Relaxed crystal structures

KFeF4 (Pnma), relaxed in r2SCAN+U:
{"group": "Pnma", "cell": {"a": 12.211, "b": 7.606, "c": 7.792}, "sites": [["K", "4c", 0.0138, 0.25, 0.1241], ["K", "4c", 0.0277, 0.25, 0.6253], ["Fe", "8d", 0.248, 0.5008, 0.3745], ["F", "4c", 0.2828, 0.25, 0.3379], ["F", "4c", 0.2887, 0.25, 0.9113], ["F", "8d", 0.0966, 0.0468, 0.3656], ["F", "8d", 0.1011, 0.0496, 0.8841], ["F", "8d", 0.2463, 0.0409, 0.6245]]}

FePdF6 (C2/c), relaxed in r2SCAN+U:
{"group": "C2/c", "cell": {"a": 10.944, "b": 9.934, "c": 7.465, "beta": 95.58}, "sites": [["Pd", "4a", 0, 0, 0], ["Pd", "4d", 0.25, 0.75, 0], ["Fe", "4c", 0.25, 0.25, 0], ["Fe", "4b", 0, 0.5, 0], ["F", "8f", 0.17, 0.9103, 0.078], ["F", "8f", 0.0919, 0.1535, 0.9246], ["F", "8f", 0.6534, 0.904, 0.06], ["F", "8f", 0.5848, 0.1618, 0.943], ["F", "4e", 0, 0.0779, 0.25], ["F", "4e", 0, 0.5549, 0.25], ["F", "8f", 0.2519, 0.6796, 0.2663]]}
